Relaxed crystal structures

Sr2B (P63/mmc), relaxed in r2SCAN:
{"group": "P6_3/mmc", "cell": {"a": 9.168, "c": 6.335}, "sites": [["Sr", "2c", "1/3", "2/3", 0.25], ["Sr", "6h", 0.8304, 0.6608, 0.25], ["B", "4e", 0, 0, 0.1227]]}

Sr2B (I4/mmm), relaxed in r2SCAN:
{"group": "I4/mmm", "cell": {"a": 4.187, "c": 77.314}, "sites": [["B", "8i", 0.2955, 0, 0], ["B", "4e", 0, 0, 0.0166], ["Sr", "4e", 0.5, 0.5, 0.0246], ["Sr", "4e", 0, 0, 0.0624], ["Sr", "4e", 0.5, 0.5, 0.1035], ["Sr", "4e", 0, 0, 0.1453], ["Sr", "4e", 0.5, 0.5, 0.1872], ["Sr", "4e", 0, 0, 0.2291]]}

Sr2B (Cmcm), relaxed in r2SCAN:
{"group": "Cmcm", "cell": {"a": 11.26, "b": 13.603, "c": 6.205}, "sites": [["Sr", "4c", 0, 0.1038, 0.25], ["Sr", "4c", 0, 0.6852, 0.25], ["Sr", "8g", 0.2114, 0.3908, 0.25], ["B", "8f", 0, 0.491, 0.1221]]}

Sr2B (I4/mmm), relaxed in r2SCAN:
{"group": "I4/mmm", "cell": {"a": 4.205, "c": 52.739}, "sites": [["B", "8i", 0.2937, 0, 0], ["Sr", "4e", 0.5, 0.5, 0.0337], ["Sr", "4e", 0, 0, 0.101], ["Sr", "4e", 0.5, 0.5, 0.1607], ["Sr", "4e", 0, 0, 0.2202]]}

Sr2B (I4/mmm), relaxed in r2SCAN:
{"group": "I4/mmm", "cell": {"a": 4.183, "c": 237.243}, "sites": [["B", "8i", 0.2971, 0, 0], ["B", "4e", 0, 0, 0.0052], ["B", "4e", 0, 0, 0.0124], ["B", "16n", 0, 0.2958, 0.0177], ["B", "4e", 0, 0, 0.0231], ["Sr", "4e", 0.5, 0.5, 0.0087], ["Sr", "4e", 0.5, 0.5, 0.0254], ["Sr", "4e", 0, 0, 0.0375], ["Sr", "4e", 0.5, 0.5, 0.0508], ["Sr", "4e", 0, 0, 0.0644], ["Sr", "4e", 0.5, 0.5, 0.078], ["Sr", "4e", 0, 0, 0.0917], ["Sr", "4e", 0.5, 0.5, 0.1054], ["Sr", "4e", 0, 0, 0.1192], ["Sr", "4e", 0.5, 0.5, 0.133], ["Sr", "4e", 0, 0, 0.1468], ["Sr", "4e", 0.5, 0.5, 0.1606], ["Sr", "4e", 0, 0, 0.1744], ["Sr", "4e", 0.5, 0.5, 0.1882], ["Sr", "4e", 0, 0, 0.202], ["Sr", "4e", 0.5, 0.5, 0.2157], ["Sr", "4e", 0, 0, 0.2295], ["Sr", "4e", 0.5, 0.5, 0.2432]]}

Sr2B (P2/m), relaxed in r2SCAN:
{"group": "P2/m", "cell": {"a": 6.037, "b": 4.239, "c": 79.568, "beta": 90.07}, "sites": [["Sr", "1a", 0, 0, 0], ["Sr", "1c", 0, 0, 0.5], ["Sr", "2m", 0.0024, 0, 0.3358], ["Sr", "2m", 0.0029, 0, 0.7191], ["Sr", "2m", 0.0054, 0, 0.4452], ["Sr", "2m", 0.0048, 0, 0.9304], ["Sr", "2m", 0.0068, 0, 0.3905], ["Sr", "2m", 0.0119, 0, 0.7738], ["Sr", "2m", 0.016, 0, 0.8285], ["Sr", "2m", 0.0168, 0, 0.8817], ["Sr", "2m", 0.4995, 0, 0.9635], ["Sr", "2n", 0.4837, 0.5, 0.1438], ["Sr", "2n", 0.4862, 0.5, 0.1988], ["Sr", "2n", 0.4917, 0.5, 0.2535], ["Sr", "2n", 0.4932, 0.5, 0.5822], ["Sr", "2n", 0.4953, 0.5, 0.0825], ["Sr", "2n", 0.4946, 0.5, 0.6369], ["Sr", "2n", 0.4974, 0.5, 0.3084], ["Sr", "2n", 0.4977, 0.5, 0.5276], ["B", "2j", 0.5, 0.2043, 0], ["B", "2n", 0.1479, 0.5, 0.0485], ["B", "2n", 0.1483, 0.5, 0.9739], ["B", "2n", 0.1486, 0.5, 0.9516], ["B", "2n", 0.1501, 0.5, 0.0262], ["B", "2n", 0.3522, 0.5, 0.989], ["B", "2n", 0.3535, 0.5, 0.0111], ["B", "4o", 0.0006, 0.2065, 0.0368]]}

Sr2B (C2/m), relaxed in r2SCAN:
{"group": "C2/m", "cell": {"a": 15.863, "b": 4.441, "c": 52.255, "beta": 98.24}, "sites": [["Sr", "4i", 0.0005, 0, 0.4436], ["Sr", "4i", 0.0842, 0, 0.3682], ["Sr", "4i", 0.0863, 0, 0.2557], ["Sr", "4i", 0.1816, 0, 0.8666], ["Sr", "4i", 0.1659, 0, 0.1789], ["Sr", "4i", 0.194, 0, 0.7575], ["Sr", "4i", 0.1984, 0, 0.0769], ["Sr", "4i", 0.2129, 0, 0.9723], ["Sr", "4i", 0.276, 0, 0.6818], ["Sr", "4i", 0.2773, 0, 0.5691], ["Sr", "4i", 0.3611, 0, 0.4937], ["Sr", "4i", 0.3622, 0, 0.3809], ["Sr", "4i", 0.4456, 0, 0.3054], ["Sr", "4i", 0.4494, 0, 0.1942], ["Sr", "4i", 0.4816, 0, 0.8859], ["Sr", "4i", 0.4844, 0, 0.038], ["B", "4i", 0.054, 0, 0.0041], ["B", "4i", 0.07, 0, 0.923], ["B", "4i", 0.1556, 0, 0.0206], ["B", "4i", 0.1748, 0, 0.9192], ["B", "8j", 0.1187, 0.3211, 0.0113], ["B", "8j", 0.126, 0.3186, 0.9221]]}
